Relaxed surfaces of Ba3SbBO3 (P63/mmc)

Miller indices refer to the conventional cell with roughly a = 5.6 Å, c = 14.9 Å. A slab's termination, or an adsorbate's site, needn't be the most stable one. Unless it was free, the lattice is the bulk crystal's, which may come from another functional.

A (11-28) slab (14 B, 42 Ba, 42 O and 14 Sb atoms), relaxed in r2SCAN+rVV10:
112
Lattice="9.6495 0 0 0 26.606 0 0 0 26.2465" pbc="T T F"
O 2.676 4.612 8.142
O 6.973 17.915 8.142
Ba 6.176 13.234 8.553
Ba 3.474 26.537 8.553
Ba 4.924 3.517 8.668
B 1.912 3.625 8.719
Ba 2.832 7.069 8.745
Sb 4.587 10.293 8.709
Ba 4.726 16.82 8.668
B 7.738 16.928 8.719
Ba 6.818 20.372 8.745
Sb 5.063 23.596 8.709
O 0.581 3.728 9.015
O 9.068 17.031 9.015
O 2.574 2.414 9.082
O 7.076 15.717 9.082
O 7.217 2.404 9.576
O 2.433 15.707 9.576
O 5.152 1.26 10.047
Ba 1.557 11.08 9.966
O 4.497 14.563 10.047
Ba 8.092 24.383 9.966
B 6.554 1.324 10.128
Ba 0.041 1.411 10.073
B 3.095 14.627 10.128
Ba 9.608 14.714 10.073
Ba 8.341 4.845 10.19
Sb 9.605 8.026 10.195
Ba 1.308 18.148 10.19
Sb 0.045 21.329 10.195
O 7.253 0.299 10.743
O 2.397 13.602 10.743
O 7.266 13.239 10.859
O 2.383 26.542 10.859
Ba 6.387 8.842 11.248
Ba 3.263 22.145 11.248
Sb 4.823 5.555 11.461
Sb 4.827 18.858 11.461
B 7.963 12.256 11.579
O 9.347 12.3 11.572
O 0.303 25.603 11.572
B 1.686 25.559 11.579
Ba 4.726 12.215 11.743
Ba 4.923 25.518 11.743
Ba 3.241 2.339 11.857
Ba 6.408 15.642 11.857
O 7.261 11.278 12.255
O 2.389 24.581 12.255
O 2.426 10.941 12.476
O 7.223 24.244 12.476
Ba 1.542 6.505 12.923
Ba 8.108 19.808 12.923
Sb 0 3.275 13.123
B 3.124 9.926 13.123
O 4.512 9.926 13.123
Ba 9.505 9.926 13.123
Sb 0 16.578 13.123
Ba 0.144 23.229 13.123
O 5.138 23.229 13.123
B 6.525 23.229 13.123
Ba 8.108 0.044 13.324
Ba 1.542 13.347 13.324
O 2.426 8.911 13.77
O 7.223 22.214 13.77
O 7.261 8.574 13.992
O 2.389 21.877 13.992
Ba 6.408 4.211 14.39
Ba 3.241 17.514 14.39
Ba 4.726 7.637 14.503
Ba 4.923 20.94 14.503
B 7.963 7.596 14.668
O 9.347 7.552 14.675
O 0.303 20.855 14.675
B 1.686 20.899 14.668
Sb 4.827 0.994 14.785
Sb 4.823 14.297 14.785
Ba 6.387 11.01 14.999
Ba 3.263 24.313 14.999
O 7.266 6.613 15.388
O 2.383 19.916 15.388
O 2.397 6.25 15.504
O 7.253 19.553 15.504
Ba 1.308 1.705 16.057
B 3.095 5.225 16.118
Sb 9.605 11.826 16.052
Ba 8.341 15.008 16.057
B 6.554 18.528 16.118
Sb 0.045 25.129 16.052
Ba 9.608 5.138 16.173
O 4.497 5.289 16.199
Ba 0.041 18.441 16.173
O 5.152 18.592 16.199
Ba 1.557 8.773 16.281
Ba 8.092 22.076 16.281
O 2.433 4.146 16.67
O 7.217 17.449 16.67
O 9.068 2.821 17.232
O 7.076 4.135 17.164
O 0.581 16.124 17.232
O 2.574 17.438 17.164
B 7.738 2.924 17.527
Sb 4.587 9.56 17.538
Ba 2.832 12.783 17.502
B 1.912 16.227 17.527
Sb 5.063 22.863 17.538
Ba 6.818 26.086 17.502
Ba 4.726 3.032 17.578
Ba 4.924 16.335 17.578
Ba 6.176 6.618 17.693
Ba 3.474 19.921 17.693
O 6.973 1.937 18.105
O 2.676 15.24 18.105

A (0001) slab (2 B, 6 Ba, 6 O and 2 Sb atoms), relaxed in r2SCAN+rVV10 with the first 7 atoms held:
16
Lattice="5.5712 0 0 -2.7856 4.8248 0 0 0 28.2919" pbc="T T F"
Sb 0 0 11.534
Ba 2.786 1.608 13.124
Ba 0 0 15.168
O -1.204 2.521 15.168
O 1.204 2.521 15.168
B 0 3.217 15.168
O 0 4.607 15.168
Ba 0 0 7.599
O 2.786 0.228 7.979
B 2.786 1.608 7.99
O 1.59 2.298 7.979
O 3.981 2.298 7.979
Ba 0 3.217 9.705
Ba 2.786 1.608 17.107
Sb 0 0 18.961
Ba 0 3.217 20.283

A (10-12) slab (6 B, 18 Ba, 18 O and 6 Sb atoms), relaxed in r2SCAN+rVV10:
48
Lattice="5.5712 0 0 0 17.4468 0 0 0 27.8589" pbc="T T F"
O 2.786 2.713 7.919
Ba 0 3.218 8.08
Ba 0 8.982 8.431
B 2.786 2.093 9.124
Ba 0 16.931 9.526
O 1.568 1.762 9.77
O 4.003 1.762 9.77
Sb 0 6.078 9.95
O 1.563 10.174 9.941
O 4.008 10.174 9.941
Sb 2.786 14.776 9.942
Ba 0 12.515 10.338
B 2.786 9.867 10.538
Ba 0 2.944 11.741
O 2.786 9.205 11.763
Ba 2.786 0.387 11.901
O 0 0.236 12.052
Ba 2.786 6.47 12.059
Ba 0 9.07 12.057
B 0 16.931 13.227
Ba 2.786 14.341 13.417
O 1.205 16.561 13.807
O 4.367 16.561 13.807
Sb 2.786 3.386 13.929
Sb 0 12.11 13.929
O 1.205 7.659 14.052
O 4.367 7.659 14.052
Ba 2.786 9.878 14.441
B 0 7.289 14.632
Ba 2.786 0.303 15.8
O 0 6.537 15.807
Ba 0 15.149 15.802
Ba 2.786 6.385 15.958
Ba 0 3.829 16.118
O 2.786 15.014 16.096
B 2.786 14.352 17.32
Ba 0 11.704 17.521
Sb 0 0.695 17.909
Sb 2.786 9.444 17.917
O 1.563 14.046 17.918
O 4.008 14.046 17.918
O 1.568 5.011 18.088
O 4.003 5.011 18.088
Ba 0 7.288 18.333
B 2.786 4.68 18.735
Ba 0 15.238 19.428
Ba 0 3.554 19.778
O 2.786 4.059 19.94

A (11-24) slab (10 B, 30 Ba, 30 O and 10 Sb atoms), relaxed in r2SCAN+rVV10:
80
Lattice="9.6495 0 0 0 18.3147 0 0 0 26.5781" pbc="T T F"
O 2.827 7.377 7.91
O 6.822 16.534 7.91
Ba 7.417 0.597 8.074
Ba 2.233 9.755 8.074
Sb 0.274 2.494 8.971
Ba 5.038 6.819 9.016
B 2.047 6.978 8.977
Sb 9.376 11.651 8.971
Ba 4.612 15.976 9.016
B 7.602 16.136 8.977
O 0.846 7.588 9.244
O 8.804 16.746 9.244
O 2.592 6.051 9.869
O 7.058 15.209 9.869
Ba 3.277 3.523 9.952
Ba 6.373 12.68 9.952
Ba 8.343 8.614 10.142
Ba 1.306 17.771 10.142
O 7.245 6.207 10.327
O 2.405 15.364 10.327
Sb 4.977 0.605 10.878
Ba 0.063 5.293 10.869
Sb 4.672 9.762 10.878
Ba 9.587 14.451 10.869
O 5.176 5.283 11.125
O 4.474 14.44 11.125
B 6.572 5.349 11.177
B 3.078 14.506 11.177
Ba 8.217 1.983 12.064
O 7.256 4.54 12.067
Ba 1.433 11.141 12.064
O 2.394 13.697 12.067
O 2.435 4.287 12.334
O 7.215 13.445 12.334
Ba 3.198 6.855 12.407
Ba 6.452 16.012 12.407
O 0.342 3.568 13.289
B 1.719 3.568 13.289
Ba 4.985 3.568 13.289
Sb 0 8.147 13.289
Ba 4.665 12.725 13.289
B 7.93 12.725 13.289
O 9.308 12.725 13.289
Sb 0 17.304 13.289
Ba 3.198 0.281 14.171
O 2.435 2.848 14.244
Ba 6.452 9.438 14.171
O 7.215 12.006 14.244
O 7.256 2.596 14.512
Ba 8.217 5.152 14.514
O 2.394 11.753 14.512
Ba 1.433 14.31 14.514
B 6.572 1.787 15.401
B 3.078 10.944 15.401
O 5.176 1.853 15.453
O 4.474 11.01 15.453
Ba 0.063 1.842 15.709
Sb 4.977 6.531 15.7
Ba 9.587 11 15.709
Sb 4.672 15.688 15.7
O 7.245 0.929 16.251
O 2.405 10.086 16.251
Ba 1.306 7.679 16.437
Ba 8.343 16.836 16.437
Ba 3.277 3.613 16.626
Ba 6.373 12.77 16.626
O 2.592 1.084 16.709
O 7.058 10.242 16.709
O 8.804 8.705 17.334
O 0.846 17.862 17.334
B 2.047 0.157 17.601
Ba 5.038 0.317 17.562
Sb 0.274 4.642 17.607
B 7.602 9.315 17.601
Ba 4.612 9.474 17.562
Sb 9.376 13.799 17.607
Ba 7.417 6.538 18.504
Ba 2.233 15.696 18.504
O 6.822 8.916 18.669
O 2.827 18.074 18.669

A (10-13) slab (6 B, 18 Ba, 18 O and 6 Sb atoms), relaxed in r2SCAN+rVV10 with the first 21 atoms held:
48
Lattice="5.5712 0 0 2.7856 20.513 0 0 0 26.3587" pbc="T T F"
Ba 5.571 19.683 11.319
O 1.581 9.35 11.396
O 3.99 9.35 11.396
O 2.786 19.53 11.473
Ba 5.571 1.753 11.621
B 2.786 8.86 11.889
Ba 5.571 11.442 12.191
Sb 2.786 13.704 12.173
Ba 5.571 15.966 12.156
B 2.786 18.549 12.458
Ba 2.786 5.142 12.726
O 2.786 7.878 12.874
Ba 5.571 7.725 13.028
O 3.99 18.058 12.951
O 7.153 18.058 12.951
Sb 2.786 1.745 13.883
Ba 2.786 16.279 14.738
O 1.204 5.946 14.815
O 4.367 5.946 14.815
O 5.571 16.125 14.892
Ba 5.571 18.862 15.04
O 2.786 2.354 7.935
Ba 5.571 2.814 8.146
O 4.359 12.917 8.397
O 6.783 12.917 8.397
Ba 2.786 14.917 8.48
B 5.571 12.36 8.665
Ba 2.786 19.357 8.805
Sb 5.571 17.303 8.854
B 2.786 1.525 9.006
O 5.571 11.07 9.325
Ba 5.571 8.55 9.518
O 1.569 1.085 9.584
O 4.002 1.085 9.584
Ba 2.786 11.345 9.577
Sb 5.571 5.233 10.585
B 5.571 5.391 15.254
Ba 2.786 8.303 15.466
Sb 5.571 10.33 15.558
Ba 2.786 12.703 15.638
Ba 5.571 1.536 15.929
B 5.571 15.273 15.996
O 5.571 4.304 16.124
Ba 2.786 4.409 16.23
O 4.35 14.865 16.541
O 6.792 14.865 16.541
Sb 2.786 18.923 17.171
Ba 2.786 15.849 18.256

A (0001) slab (6 B, 18 Ba, 18 O and 6 Sb atoms), relaxed in r2SCAN+rVV10 with the first 21 atoms held:
48
Lattice="9.6495 0 0 4.8248 8.3567 0 0 0 30.3353" pbc="T T F"
Ba 0 0 13.124
B 3.217 0 13.124
O 4.607 0 13.124
O 2.521 1.204 13.124
O 7.346 1.581 13.124
Ba 4.825 2.786 13.124
B 8.041 2.786 13.124
O 9.432 2.786 13.124
O 7.346 3.99 13.124
O 2.521 4.367 13.124
B 3.217 5.571 13.124
O 4.607 5.571 13.124
Ba 9.65 5.571 13.124
O 12.171 6.775 13.124
O 7.346 7.153 13.124
Ba 6.433 0 15.168
Ba 1.608 2.786 15.168
Ba 6.433 5.571 15.168
Sb 0 0 16.758
Sb 4.825 2.786 16.758
Sb 9.65 5.571 16.758
Ba 3.217 0 8.164
Ba 8.041 2.786 8.164
Sb 0.094 0.163 9.514
Sb 4.919 2.623 9.514
Sb 9.462 5.571 9.514
Ba 1.669 2.891 11.044
Ba 6.311 5.571 11.044
Ba 11.319 8.251 11.044
Ba 3.217 0 18.268
Ba 8.041 2.786 18.268
Ba 3.217 5.571 18.335
O 7.186 1.094 20.133
O 2.361 1.692 20.133
O 9.934 2.891 20.133
O 7.004 4.373 20.133
O 7.004 6.77 20.133
O 9.934 8.252 20.133
Ba 0.123 0.212 20.337
Ba 4.947 2.573 20.337
B 1.651 2.859 20.254
B 6.348 5.571 20.254
Ba 9.404 5.571 20.337
B 11.3 8.283 20.254
O 2.338 4.05 20.561
O 4.973 5.571 20.561
O 11.988 7.093 20.561
Ba 3.217 5.571 22.195
